Relaxed structures from a DFT study of an adlayer of CO on Si/Ti-terminated C54-TiSi2(131) (axes a < b < c)

They can include metastable forms and reference structures, such as a clean host or a free molecule. Learned potentials proposed many of the starting structures, and made any amorphous part.

A slab (C13O13Si48Ti24), relaxed in rev-vdW-DF2 with the first 36 atoms held:
98
Lattice="11.2998 0 0 -0.3276 9.7828 0 0 0 25" pbc="T T F"
Ti 2.534 0.134 6.02
Si -0.004 1.211 6
Si 8.731 2.317 6.04
Ti 6.192 3.394 6.02
Si 3.653 4.472 6
Si 1.088 5.578 6.04
Ti 9.849 6.655 6.02
Si 7.311 7.733 6
Si 4.746 8.839 6.04
Si 6.667 0.95 6.575
Si 4.103 2.057 6.615
Ti 1.564 3.134 6.596
Si 10.325 4.211 6.575
Si 7.76 5.317 6.615
Ti 5.221 6.395 6.596
Si 2.682 7.472 6.575
Si 0.117 8.578 6.615
Ti 8.879 9.656 6.596
Si 4.083 0.167 8.302
Si 1.518 1.274 8.342
Ti 10.279 2.351 8.322
Si 7.74 3.428 8.302
Si 5.175 4.535 8.342
Ti 2.636 5.612 8.322
Si 0.098 6.689 8.302
Si 8.832 7.796 8.342
Ti 6.294 8.873 8.322
Si 8.189 1.013 8.918
Ti 5.651 2.09 8.898
Si 3.112 3.168 8.878
Si 0.547 4.274 8.918
Ti 9.308 5.351 8.898
Si 6.769 6.428 8.878
Si 4.204 7.535 8.918
Ti 1.666 8.612 8.898
Si 10.427 9.69 8.878
Si 0.51 2.389 10.593
Ti 6.738 4.578 10.63
Si 4.185 5.647 10.621
Si 7.851 8.919 10.601
Si 5.571 0.257 10.679
Ti 3.047 1.317 10.656
Si 9.213 3.491 10.66
Si 1.565 6.767 10.677
Ti 10.39 7.854 10.659
Si 4.634 3.236 11.148
Si 10.845 5.355 11.073
Si 3.218 8.607 11.093
Si 7.192 2.125 11.177
Ti 2.094 4.314 11.214
Si 8.275 6.518 11.236
Ti 5.744 7.575 11.178
Si 0.941 0.009 11.253
Ti 9.717 1.066 11.279
Ti 7.101 0.204 12.909
Si 4.592 1.405 12.905
Si 1.916 2.463 12.892
Ti 10.811 3.525 12.868
Si 8.336 4.564 12.879
Si 5.667 5.704 12.876
Si 9.277 8.966 12.923
Ti 3.165 6.686 13.045
Si 0.599 7.939 12.952
Si 4.565 8.828 13.227
Si 3.739 4.16 13.303
Si 0.9 5.543 13.254
Si 7.28 7.513 13.348
Si 11.125 1.056 13.542
Si 8.614 2.194 13.515
Ti 6.153 3.31 13.496
Ti 2.433 0.121 13.776
Ti 9.786 6.555 13.795
C 4.4 7.119 14.611
C 2.753 5.58 14.737
C 0.06 3.487 14.847
C 6.626 9.683 14.946
C 9.658 1.346 14.99
C 2.673 1.665 15.093
C 6.387 4.54 15.12
C 9.252 5.171 15.233
C 0.701 9.598 15.241
C 5.677 2.373 15.274
C -0.135 6.638 15.314
C 9.025 7.626 15.386
C 3.013 9.279 15.525
O 4.985 7.169 15.629
O 2.682 5.165 15.839
O 2.785 2.356 16.017
O 0.327 3.454 15.973
O 6.445 5.08 16.14
O 6.526 9.526 16.084
O 9.59 1.308 16.167
O 9.043 4.556 16.187
O 0.119 9.439 16.234
O 5.447 2.013 16.342
O 0.494 6.686 16.281
O 8.726 8.08 16.4
O 3.375 9.096 16.601

A slab (C13O13Si48Ti24), relaxed in rev-vdW-DF2 with the first 36 atoms held:
98
Lattice="11.2998 0 0 -0.3276 9.7828 0 0 0 25" pbc="T T F"
Ti 2.534 0.134 6.02
Si -0.004 1.211 6
Si 8.731 2.317 6.04
Ti 6.192 3.394 6.02
Si 3.653 4.472 6
Si 1.088 5.578 6.04
Ti 9.849 6.655 6.02
Si 7.311 7.733 6
Si 4.746 8.839 6.04
Si 6.667 0.95 6.575
Si 4.103 2.057 6.615
Ti 1.564 3.134 6.596
Si 10.325 4.211 6.575
Si 7.76 5.317 6.615
Ti 5.221 6.395 6.596
Si 2.682 7.472 6.575
Si 0.117 8.578 6.615
Ti 8.879 9.656 6.596
Si 4.083 0.167 8.302
Si 1.518 1.274 8.342
Ti 10.279 2.351 8.322
Si 7.74 3.428 8.302
Si 5.175 4.535 8.342
Ti 2.636 5.612 8.322
Si 0.098 6.689 8.302
Si 8.832 7.796 8.342
Ti 6.294 8.873 8.322
Si 8.189 1.013 8.918
Ti 5.651 2.09 8.898
Si 3.112 3.168 8.878
Si 0.547 4.274 8.918
Ti 9.308 5.351 8.898
Si 6.769 6.428 8.878
Si 4.204 7.535 8.918
Ti 1.666 8.612 8.898
Si 10.427 9.69 8.878
Ti 3.05 1.325 10.613
Si 0.51 2.381 10.595
Si 4.182 5.651 10.598
Ti 10.381 7.822 10.635
Si 7.849 8.92 10.598
Si 5.58 0.242 10.652
Si 9.236 3.494 10.684
Ti 6.72 4.579 10.663
Si 1.573 6.764 10.668
Si 3.192 8.656 11.106
Si 7.165 2.122 11.175
Si 4.612 3.247 11.2
Si 10.863 5.362 11.193
Si 8.275 6.514 11.228
Ti 5.75 7.582 11.19
Si 0.639 9.742 11.189
Ti 2.086 4.329 11.252
Ti 9.714 1.055 11.371
Ti 7.127 0.182 12.905
Si 4.61 1.412 12.906
Si 1.971 2.45 12.854
Ti 10.811 3.473 12.925
Si 8.316 4.572 12.915
Si 5.597 5.736 12.901
Ti 3.176 6.817 12.872
Si 0.656 7.831 12.878
Si 9.306 8.887 12.916
Si 4.595 8.836 13.263
Si 0.037 0.956 13.43
Si 7.286 7.469 13.368
Ti 2.518 0.054 13.462
Ti 6.126 3.322 13.5
Si 3.644 4.237 13.451
Si 8.571 2.222 13.585
Si 1.119 5.37 13.552
Ti 9.812 6.509 13.788
C 3.873 6.942 14.81
C 6.478 9.467 14.876
C 11.117 3.379 14.965
C 2.397 4.659 14.966
C 2.678 1.325 15.056
C 6.202 4.576 15.126
C 11.02 0.563 15.219
C 5.629 2.317 15.22
C 9.106 5.239 15.228
C 9.086 7.677 15.308
C 1.961 8.874 15.265
C 8.562 1.923 15.415
C -0.189 6.435 15.393
O 4.251 7.001 15.903
O 6.257 9.225 15.993
O 2.675 1.898 16.062
O -0.013 3.318 16.109
O 2.511 4.692 16.143
O 6.18 5.146 16.13
O 8.815 4.689 16.204
O 11.074 0.32 16.346
O 5.395 1.907 16.273
O 8.765 8.185 16.295
O 0.303 6.377 16.436
O 1.849 8.553 16.367
O 8.428 1.732 16.543

A slab (C14O14Si48Ti24), relaxed in rev-vdW-DF2 with the first 36 atoms held:
100
Lattice="11.2998 0 0 -0.3276 9.7828 0 0 0 25" pbc="T T F"
Ti 2.534 0.134 6.02
Si -0.004 1.211 6
Si 8.731 2.317 6.04
Ti 6.192 3.394 6.02
Si 3.653 4.472 6
Si 1.088 5.578 6.04
Ti 9.849 6.655 6.02
Si 7.311 7.733 6
Si 4.746 8.839 6.04
Si 6.667 0.95 6.575
Si 4.103 2.057 6.615
Ti 1.564 3.134 6.596
Si 10.325 4.211 6.575
Si 7.76 5.317 6.615
Ti 5.221 6.395 6.596
Si 2.682 7.472 6.575
Si 0.117 8.578 6.615
Ti 8.879 9.656 6.596
Si 4.083 0.167 8.302
Si 1.518 1.274 8.342
Ti 10.279 2.351 8.322
Si 7.74 3.428 8.302
Si 5.175 4.535 8.342
Ti 2.636 5.612 8.322
Si 0.098 6.689 8.302
Si 8.832 7.796 8.342
Ti 6.294 8.873 8.322
Si 8.189 1.013 8.918
Ti 5.651 2.09 8.898
Si 3.112 3.168 8.878
Si 0.547 4.274 8.918
Ti 9.308 5.351 8.898
Si 6.769 6.428 8.878
Si 4.204 7.535 8.918
Ti 1.666 8.612 8.898
Si 10.427 9.69 8.878
Ti 3.052 1.312 10.643
Si 0.529 2.409 10.614
Si 4.182 5.641 10.604
Ti 10.384 7.845 10.623
Si 7.846 8.915 10.576
Si 5.58 0.264 10.683
Si 9.223 3.506 10.694
Ti 6.726 4.587 10.652
Si 1.566 6.746 10.662
Si 10.826 5.371 11.14
Si 3.203 8.601 11.104
Ti 9.739 1.061 11.213
Si 7.202 2.136 11.175
Si 4.635 3.227 11.154
Ti 5.754 7.568 11.154
Si 0.623 9.779 11.166
Ti 2.107 4.309 11.267
Si 8.27 6.532 11.294
Si 9.237 8.968 12.836
Si 4.537 1.455 12.916
Si 1.978 2.429 12.945
Ti 10.807 3.5 12.924
Si 8.352 4.544 12.898
Si 5.694 5.735 12.891
Si 0.574 7.957 12.89
Ti 7.135 0.311 12.962
Ti 3.158 6.824 13.092
Si 4.641 8.873 13.183
Si 0.932 5.524 13.309
Si 11.207 0.987 13.421
Si 3.66 4.247 13.405
Si 7.234 7.631 13.362
Ti 6.142 3.337 13.525
Ti 2.49 0.043 13.566
Ti 9.795 6.592 13.666
Si 8.664 2.251 13.81
C 4.472 6.954 14.651
C 9.925 0.736 14.938
C -0.014 3.346 14.915
C 2.263 6.777 14.94
C 6.954 0.071 14.994
C 8.211 7.247 15.076
C 5.377 2.457 15.198
C 3.034 4.072 15.162
C 6.469 4.503 15.178
C 1.605 0.619 15.343
C 9.631 5.433 15.347
C 10.648 7.547 15.262
C 3.305 9.508 15.254
C 8.268 2.626 15.626
O 4.996 7.015 15.694
O 0.219 3.255 16.046
O 9.876 0.423 16.068
O 1.978 6.706 16.066
O 6.575 9.725 16.139
O 5.003 2.128 16.242
O 6.58 4.995 16.217
O 7.899 7.444 16.192
O 2.924 3.984 16.305
O 10.967 7.99 16.275
O 3.774 9.336 16.295
O 1.292 0.844 16.43
O 9.501 5.015 16.416
O 8.115 2.527 16.759

A slab (C14O14Si48Ti24), relaxed in rev-vdW-DF2 with the first 36 atoms held:
100
Lattice="11.2998 0 0 -0.3276 9.7828 0 0 0 25" pbc="T T F"
Ti 2.534 0.134 6.02
Si -0.004 1.211 6
Si 8.731 2.317 6.04
Ti 6.192 3.394 6.02
Si 3.653 4.472 6
Si 1.088 5.578 6.04
Ti 9.849 6.655 6.02
Si 7.311 7.733 6
Si 4.746 8.839 6.04
Si 6.667 0.95 6.575
Si 4.103 2.057 6.615
Ti 1.564 3.134 6.596
Si 10.325 4.211 6.575
Si 7.76 5.317 6.615
Ti 5.221 6.395 6.596
Si 2.682 7.472 6.575
Si 0.117 8.578 6.615
Ti 8.879 9.656 6.596
Si 4.083 0.167 8.302
Si 1.518 1.274 8.342
Ti 10.279 2.351 8.322
Si 7.74 3.428 8.302
Si 5.175 4.535 8.342
Ti 2.636 5.612 8.322
Si 0.098 6.689 8.302
Si 8.832 7.796 8.342
Ti 6.294 8.873 8.322
Si 8.189 1.013 8.918
Ti 5.651 2.09 8.898
Si 3.112 3.168 8.878
Si 0.547 4.274 8.918
Ti 9.308 5.351 8.898
Si 6.769 6.428 8.878
Si 4.204 7.535 8.918
Ti 1.666 8.612 8.898
Si 10.427 9.69 8.878
Ti 3.06 1.319 10.649
Si 0.521 2.382 10.586
Si 4.19 5.643 10.573
Ti 10.376 7.837 10.649
Si 7.835 8.903 10.566
Si 5.547 0.251 10.67
Si 9.243 3.507 10.68
Ti 6.733 4.575 10.65
Si 1.583 6.766 10.671
Si 7.207 2.103 11.092
Ti 9.724 1.054 11.209
Si 4.609 3.244 11.234
Ti 2.094 4.317 11.227
Si 10.866 5.381 11.184
Si 8.271 6.502 11.23
Ti 5.744 7.583 11.245
Si 3.22 8.643 11.155
Si 0.63 9.753 11.191
Ti 7.116 0.249 12.831
Si 1.935 2.402 12.847
Si 9.232 8.966 12.848
Si 4.653 1.306 12.893
Ti 10.797 3.503 12.913
Si 8.311 4.573 12.869
Si 5.605 5.687 12.867
Ti 3.161 6.763 12.858
Si 0.697 7.817 12.881
Si 3.561 4.254 13.416
Si 7.228 7.533 13.427
Si 11.236 0.898 13.452
Si 8.582 2.138 13.451
Si 1.101 5.393 13.488
Si 4.741 8.637 13.507
Ti 6.132 3.329 13.745
Ti 9.785 6.595 13.683
Ti 2.457 0.031 13.76
C 10.178 2.097 14.478
C 7.362 0.358 14.88
C 2.167 4.324 14.895
C 3.249 6.744 14.919
C 5.91 7.766 14.931
O 10.658 3.167 15.002
C 9.733 8.11 15.057
C 5.645 4.643 15.228
C 8.514 6.08 15.186
C 1.3 8.653 15.217
C 1.785 1.193 15.331
C 5.033 2.485 15.251
C 7.446 3.178 15.338
C 10.803 5.866 15.349
C 3.438 9.594 15.341
O 7.474 0.392 16.03
O 9.616 8.819 15.968
O 2.173 4.173 16.062
O 3.285 6.728 16.071
O 5.959 7.721 16.108
O 4.491 2.271 16.247
O 5.365 5.139 16.231
O 7.992 5.907 16.204
O 0.968 8.171 16.213
O 1.432 1.639 16.332
O 8.007 3.153 16.346
O -0.148 5.57 16.405
O 3.934 9.465 16.377

A slab (C14O14Si48Ti24), relaxed in rev-vdW-DF2 with the first 36 atoms held:
100
Lattice="11.2998 0 0 -0.3276 9.7828 0 0 0 25" pbc="T T F"
Ti 2.534 0.134 6.02
Si -0.004 1.211 6
Si 8.731 2.317 6.04
Ti 6.192 3.394 6.02
Si 3.653 4.472 6
Si 1.088 5.578 6.04
Ti 9.849 6.655 6.02
Si 7.311 7.733 6
Si 4.746 8.839 6.04
Si 6.667 0.95 6.575
Si 4.103 2.057 6.615
Ti 1.564 3.134 6.596
Si 10.325 4.211 6.575
Si 7.76 5.317 6.615
Ti 5.221 6.395 6.596
Si 2.682 7.472 6.575
Si 0.117 8.578 6.615
Ti 8.879 9.656 6.596
Si 4.083 0.167 8.302
Si 1.518 1.274 8.342
Ti 10.279 2.351 8.322
Si 7.74 3.428 8.302
Si 5.175 4.535 8.342
Ti 2.636 5.612 8.322
Si 0.098 6.689 8.302
Si 8.832 7.796 8.342
Ti 6.294 8.873 8.322
Si 8.189 1.013 8.918
Ti 5.651 2.09 8.898
Si 3.112 3.168 8.878
Si 0.547 4.274 8.918
Ti 9.308 5.351 8.898
Si 6.769 6.428 8.878
Si 4.204 7.535 8.918
Ti 1.666 8.612 8.898
Si 10.427 9.69 8.878
Ti 3.05 1.319 10.635
Si 0.526 2.397 10.602
Si 4.174 5.659 10.595
Ti 10.373 7.836 10.636
Si 7.846 8.908 10.588
Si 5.583 0.263 10.671
Si 9.237 3.499 10.678
Ti 6.711 4.584 10.653
Si 1.591 6.747 10.651
Si 3.21 8.625 11.101
Si 0.944 -0.001 11.182
Ti 9.727 1.05 11.229
Si 7.191 2.127 11.172
Si 4.603 3.257 11.198
Si 10.868 5.375 11.173
Si 8.297 6.483 11.186
Ti 5.764 7.574 11.222
Ti 2.086 4.319 11.26
Si 0.643 7.889 12.81
Ti 7.124 0.297 12.937
Si 4.546 1.443 12.895
Si 1.973 2.429 12.905
Ti 10.79 3.488 12.911
Si 8.332 4.553 12.86
Si 5.676 5.699 12.905
Si 9.255 8.945 12.878
Ti 3.164 6.868 13.045
Si 4.641 8.875 13.21
Si 11.194 0.975 13.445
Si 3.619 4.273 13.425
Si 7.381 7.512 13.438
Ti 9.891 6.539 13.458
Ti 2.492 0.045 13.569
Ti 6.113 3.335 13.563
Si 1.06 5.367 13.553
Si 8.648 2.222 13.728
C 4.391 6.944 14.655
C 2.203 7.162 14.859
C 6.789 0.352 14.961
C 9.867 0.815 14.957
C 10.981 3.411 14.969
C 2.327 4.469 14.951
C 10.505 7.632 15.07
C 4.988 2.709 15.157
C 6.414 4.536 15.187
C 9.388 5.641 15.228
C 1.606 0.798 15.277
C 7.499 7.662 15.287
C 3.307 9.628 15.278
C 8.136 2.738 15.481
O 4.89 7.026 15.71
O 1.888 7.19 15.981
O 6.673 0.367 16.112
O 9.806 0.573 16.103
O 11.084 3.365 16.117
O 2.387 4.401 16.128
O 10.75 8.107 16.094
O 4.452 2.474 16.156
O 6.49 5.07 16.21
O 1.29 1.132 16.338
O 9.201 5.319 16.321
O 3.759 9.492 16.329
O 7.663 7.771 16.418
O 8.082 2.709 16.633

A slab (C14O14Si48Ti24), relaxed in rev-vdW-DF2 with the first 36 atoms held:
100
Lattice="11.2998 0 0 -0.3276 9.7828 0 0 0 25" pbc="T T F"
Ti 2.534 0.134 6.02
Si -0.004 1.211 6
Si 8.731 2.317 6.04
Ti 6.192 3.394 6.02
Si 3.653 4.472 6
Si 1.088 5.578 6.04
Ti 9.849 6.655 6.02
Si 7.311 7.733 6
Si 4.746 8.839 6.04
Si 6.667 0.95 6.575
Si 4.103 2.057 6.615
Ti 1.564 3.134 6.596
Si 10.325 4.211 6.575
Si 7.76 5.317 6.615
Ti 5.221 6.395 6.596
Si 2.682 7.472 6.575
Si 0.117 8.578 6.615
Ti 8.879 9.656 6.596
Si 4.083 0.167 8.302
Si 1.518 1.274 8.342
Ti 10.279 2.351 8.322
Si 7.74 3.428 8.302
Si 5.175 4.535 8.342
Ti 2.636 5.612 8.322
Si 0.098 6.689 8.302
Si 8.832 7.796 8.342
Ti 6.294 8.873 8.322
Si 8.189 1.013 8.918
Ti 5.651 2.09 8.898
Si 3.112 3.168 8.878
Si 0.547 4.274 8.918
Ti 9.308 5.351 8.898
Si 6.769 6.428 8.878
Si 4.204 7.535 8.918
Ti 1.666 8.612 8.898
Si 10.427 9.69 8.878
Si 0.525 2.391 10.582
Ti 6.718 4.569 10.637
Si 4.189 5.636 10.563
Ti 10.376 7.839 10.645
Si 7.843 8.904 10.573
Si 5.563 0.251 10.673
Ti 3.056 1.32 10.656
Si 9.241 3.505 10.668
Si 1.583 6.768 10.659
Si 7.209 2.111 11.143
Si 10.861 5.363 11.136
Ti 9.732 1.065 11.238
Si 4.602 3.239 11.245
Ti 2.086 4.32 11.242
Si 8.273 6.489 11.236
Ti 5.745 7.581 11.237
Si 3.218 8.646 11.152
Si 0.618 9.762 11.219
Si 8.282 4.529 12.836
Si 5.602 5.676 12.848
Ti 3.181 6.763 12.841
Ti 7.121 0.251 12.86
Si 4.647 1.292 12.886
Si 1.928 2.416 12.889
Ti 10.776 3.523 12.895
Si 0.684 7.818 12.868
Si 9.229 8.961 12.872
Si 11.214 0.971 13.439
Si 3.555 4.26 13.448
Si 7.239 7.529 13.408
Si 8.697 2.092 13.489
Si 1.114 5.443 13.466
Si 4.747 8.624 13.506
Ti 9.774 6.506 13.612
Ti 2.462 0.005 13.745
Ti 6.101 3.322 13.732
C 10.53 4.957 14.655
C 7.238 0.368 14.928
C 9.936 1.346 14.927
C 2.12 4.398 14.898
C 3.319 6.738 14.895
C 5.935 7.746 14.918
C 8.526 6.049 15.139
C 4.966 2.506 15.222
O 10.639 3.898 15.221
C 5.66 4.632 15.236
C 9.836 7.831 15.195
C 1.333 8.568 15.173
C 1.793 1.186 15.293
C 7.414 3.15 15.327
C 3.431 9.588 15.338
O 3.375 6.72 16.047
O 7.32 0.395 16.079
O 9.985 1.347 16.105
O 2.051 4.266 16.068
O 5.989 7.683 16.095
O 1.021 8.013 16.139
O 4.407 2.296 16.212
O 8.041 5.844 16.171
O 9.681 8.428 16.17
O 1.457 1.674 16.281
O 5.406 5.115 16.251
O 7.935 3.131 16.357
O 3.934 9.466 16.371

A slab (C16O16Si48Ti24), relaxed in rev-vdW-DF2 with the first 36 atoms held:
104
Lattice="11.2998 0 0 -0.3276 9.7828 0 0 0 25" pbc="T T F"
Ti 2.534 0.134 6.02
Si -0.004 1.211 6
Si 8.731 2.317 6.04
Ti 6.192 3.394 6.02
Si 3.653 4.472 6
Si 1.088 5.578 6.04
Ti 9.849 6.655 6.02
Si 7.311 7.733 6
Si 4.746 8.839 6.04
Si 6.667 0.95 6.575
Si 4.103 2.057 6.615
Ti 1.564 3.134 6.596
Si 10.325 4.211 6.575
Si 7.76 5.317 6.615
Ti 5.221 6.395 6.596
Si 2.682 7.472 6.575
Si 0.117 8.578 6.615
Ti 8.879 9.656 6.596
Si 4.083 0.167 8.302
Si 1.518 1.274 8.342
Ti 10.279 2.351 8.322
Si 7.74 3.428 8.302
Si 5.175 4.535 8.342
Ti 2.636 5.612 8.322
Si 0.098 6.689 8.302
Si 8.832 7.796 8.342
Ti 6.294 8.873 8.322
Si 8.189 1.013 8.918
Ti 5.651 2.09 8.898
Si 3.112 3.168 8.878
Si 0.547 4.274 8.918
Ti 9.308 5.351 8.898
Si 6.769 6.428 8.878
Si 4.204 7.535 8.918
Ti 1.666 8.612 8.898
Si 10.427 9.69 8.878
Si 5.562 0.211 10.648
Si 0.493 2.413 10.582
Ti 6.753 4.587 10.59
Si 4.154 5.719 10.591
Si 7.827 8.932 10.605
Ti 3.073 1.352 10.73
Si 1.567 6.781 10.699
Ti 10.375 7.851 10.672
Si 9.153 3.511 10.755
Si 4.63 3.329 10.985
Si 10.838 5.325 11.048
Si 0.944 0.008 11.103
Si 7.162 2.084 11.142
Ti 2.105 4.3 11.225
Si 8.286 6.518 11.202
Si 3.201 8.669 11.24
Ti 9.726 1.077 11.292
Ti 5.792 7.538 11.252
Si 4.807 1.673 12.778
Si 1.868 2.462 12.913
Ti 10.732 3.465 12.939
Si 5.845 5.531 12.885
Si 0.596 8.036 12.919
Si 9.206 8.976 12.908
Si 8.163 4.563 12.989
Ti 7.05 0.299 13.056
Ti 2.925 6.756 13.079
Si 3.787 4.43 13.221
Si 0.792 5.525 13.199
Si 11.258 0.957 13.399
Si 4.857 8.235 13.442
Si 7.289 7.479 13.498
Ti 2.779 0.121 13.809
Si 8.497 2.316 13.805
Ti 9.785 6.608 13.771
C 4.954 0.215 14.006
C 4.037 2.847 14.191
O 2.771 2.272 14.466
C 2.432 5.494 14.595
Ti 5.916 3.56 14.779
C 0.057 3.148 14.871
C 5.905 7.477 14.95
C 3.062 7.528 14.969
C 7.373 0.174 15.073
C 10.328 0.559 15.053
C -0.188 7.37 15.098
O 4.365 0.309 15.18
C 9.937 5.37 15.419
C 8.839 7.371 15.411
O 2.141 4.977 15.629
C 8.56 2.608 15.662
C 2 0.222 15.852
O 0.407 2.918 15.951
O 5.824 7.37 16.123
O 0.391 7.669 16.062
O 3.189 7.655 16.122
O 7.442 0.085 16.222
O 10.347 0.298 16.183
C 6.987 4.683 16.18
C 4.791 4.477 16.257
C 5.663 2.255 16.392
O 10.095 5.001 16.501
O 8.533 7.694 16.478
O 8.809 2.519 16.788
O 1.861 0.451 16.953
O 7.436 5.178 17.113
O 4.296 4.883 17.211
O 5.473 1.746 17.401

A slab (C16O16Si48Ti24), relaxed in rev-vdW-DF2 with the first 36 atoms held:
104
Lattice="11.2998 0 0 -0.3276 9.7828 0 0 0 25" pbc="T T F"
Ti 2.534 0.134 6.02
Si -0.004 1.211 6
Si 8.731 2.317 6.04
Ti 6.192 3.394 6.02
Si 3.653 4.472 6
Si 1.088 5.578 6.04
Ti 9.849 6.655 6.02
Si 7.311 7.733 6
Si 4.746 8.839 6.04
Si 6.667 0.95 6.575
Si 4.103 2.057 6.615
Ti 1.564 3.134 6.596
Si 10.325 4.211 6.575
Si 7.76 5.317 6.615
Ti 5.221 6.395 6.596
Si 2.682 7.472 6.575
Si 0.117 8.578 6.615
Ti 8.879 9.656 6.596
Si 4.083 0.167 8.302
Si 1.518 1.274 8.342
Ti 10.279 2.351 8.322
Si 7.74 3.428 8.302
Si 5.175 4.535 8.342
Ti 2.636 5.612 8.322
Si 0.098 6.689 8.302
Si 8.832 7.796 8.342
Ti 6.294 8.873 8.322
Si 8.189 1.013 8.918
Ti 5.651 2.09 8.898
Si 3.112 3.168 8.878
Si 0.547 4.274 8.918
Ti 9.308 5.351 8.898
Si 6.769 6.428 8.878
Si 4.204 7.535 8.918
Ti 1.666 8.612 8.898
Si 10.427 9.69 8.878
Si 0.513 2.401 10.586
Si 4.127 5.724 10.597
Si 7.832 8.947 10.61
Si 5.545 0.248 10.685
Ti 3.069 1.325 10.664
Si 9.176 3.523 10.732
Ti 6.731 4.598 10.673
Si 1.572 6.769 10.687
Ti 10.374 7.85 10.67
Si 4.575 3.355 11.019
Si 10.859 5.324 11.029
Si 0.955 0.002 11.119
Si 7.203 2.089 11.12
Ti 2.095 4.286 11.234
Si 8.28 6.522 11.198
Ti 5.772 7.588 11.229
Si 3.212 8.634 11.208
Ti 9.735 1.083 11.277
Si 4.716 1.593 12.663
Si 5.597 5.707 12.833
Ti 10.766 3.453 12.912
Si 8.288 4.625 12.942
Si 0.606 8.007 12.896
Si 9.2 8.999 12.906
Ti 7.023 0.334 13.045
Si 1.925 2.414 12.954
Ti 2.945 6.716 13.088
Si 0.794 5.508 13.205
Si -0.027 0.936 13.393
Si 3.613 4.272 13.397
Si 7.294 7.501 13.468
Si 4.84 8.269 13.451
Ti 2.737 0.073 13.711
Si 8.595 2.291 13.736
Ti 9.811 6.657 13.769
C 4.882 0.255 13.988
Ti 6.113 3.557 13.965
C 2.842 2.959 14.654
C 2.283 5.647 14.732
C 0.011 3.154 14.862
C 5.948 7.529 14.934
C 3.135 7.582 14.938
C 10.334 0.545 15.03
C 7.361 0.208 15.06
O 4.248 0.432 15.127
C -0.165 7.457 15.073
C 5.011 4.594 15.356
C 7.159 4.551 15.401
C 10.04 5.463 15.448
C 8.863 7.408 15.423
C 8.691 2.546 15.599
C 1.936 0.266 15.725
C 5.745 2.448 15.742
O 2.888 2.811 15.829
O 1.928 5.334 15.819
O 0.289 2.942 15.967
O 0.411 7.766 16.035
O 5.889 7.445 16.11
O 3.268 7.787 16.081
O 7.427 0.136 16.21
O 10.338 0.271 16.16
O 4.56 5.098 16.293
O 7.511 5.098 16.36
O 10.222 5.105 16.526
O 8.555 7.739 16.484
O 8.824 2.548 16.74
O 1.774 0.451 16.831
O 5.648 2.145 16.841

A slab (C17O17Si48Ti24), relaxed in rev-vdW-DF2 with the first 36 atoms held:
106
Lattice="11.2998 0 0 -0.3276 9.7828 0 0 0 25" pbc="T T F"
Ti 2.534 0.134 6.02
Si -0.004 1.211 6
Si 8.731 2.317 6.04
Ti 6.192 3.394 6.02
Si 3.653 4.472 6
Si 1.088 5.578 6.04
Ti 9.849 6.655 6.02
Si 7.311 7.733 6
Si 4.746 8.839 6.04
Si 6.667 0.95 6.575
Si 4.103 2.057 6.615
Ti 1.564 3.134 6.596
Si 10.325 4.211 6.575
Si 7.76 5.317 6.615
Ti 5.221 6.395 6.596
Si 2.682 7.472 6.575
Si 0.117 8.578 6.615
Ti 8.879 9.656 6.596
Si 4.083 0.167 8.302
Si 1.518 1.274 8.342
Ti 10.279 2.351 8.322
Si 7.74 3.428 8.302
Si 5.175 4.535 8.342
Ti 2.636 5.612 8.322
Si 0.098 6.689 8.302
Si 8.832 7.796 8.342
Ti 6.294 8.873 8.322
Si 8.189 1.013 8.918
Ti 5.651 2.09 8.898
Si 3.112 3.168 8.878
Si 0.547 4.274 8.918
Ti 9.308 5.351 8.898
Si 6.769 6.428 8.878
Si 4.204 7.535 8.918
Ti 1.666 8.612 8.898
Si 10.427 9.69 8.878
Ti 3.064 1.305 10.637
Si 0.52 2.382 10.566
Ti 6.693 4.603 10.627
Si 4.116 5.711 10.573
Si 7.813 8.987 10.634
Si 5.544 0.255 10.674
Si 9.196 3.476 10.683
Si 1.571 6.75 10.678
Ti 10.376 7.837 10.689
Si 10.86 5.292 11.043
Si 4.564 3.336 11.059
Si 8.25 6.54 11.09
Si 0.624 9.78 11.123
Ti 5.756 7.604 11.232
Si 3.208 8.633 11.206
Si 7.191 2.158 11.268
Ti 2.096 4.269 11.256
Ti 9.75 1.084 11.355
Si 4.687 1.557 12.662
Si 7.803 4.898 12.843
Si 5.47 5.744 12.839
Si 2.055 2.338 12.924
Si 0.606 7.975 12.927
Si 9.238 8.895 12.922
Ti 7.011 0.278 13.025
Ti 10.904 3.405 12.977
Ti 2.951 6.749 13.086
Si 0.847 5.548 13.198
Si 3.58 4.298 13.409
Si 0.092 0.788 13.464
Si 7.304 7.447 13.495
Si 4.856 8.247 13.487
Ti 2.764 0.024 13.736
C 9.294 4.438 13.695
Si 8.906 1.717 13.802
Ti 5.978 3.516 13.906
C 4.904 0.235 14.004
Ti 9.862 6.516 13.97
O 9.358 3.289 14.483
C 2.96 2.974 14.677
C 2.335 5.692 14.738
C 0.369 3.118 14.893
C 3.134 7.614 14.934
C 7.382 0.293 15.041
C 10.17 0.793 15.017
C 5.976 7.56 14.966
O 4.28 0.435 15.142
C -0.17 7.589 15.152
C 5.043 4.631 15.335
C 7.207 4.267 15.37
C 8.844 7.324 15.582
C 5.712 2.425 15.733
C 10.262 5.521 15.743
C 1.955 0.32 15.75
O 3.025 2.812 15.848
O 1.979 5.376 15.827
O 0.481 2.956 16.027
O 5.918 7.508 16.147
O 3.253 7.826 16.08
O 0.373 7.978 16.102
O 7.494 0.254 16.192
O 10.229 0.545 16.183
O 7.673 4.767 16.301
O 4.637 5.165 16.277
O 8.521 7.723 16.612
O 1.796 0.568 16.844
O 5.662 2.157 16.844
O 10.438 5.116 16.798
C 8.904 2.404 18.145
O 9.317 2.017 19.127
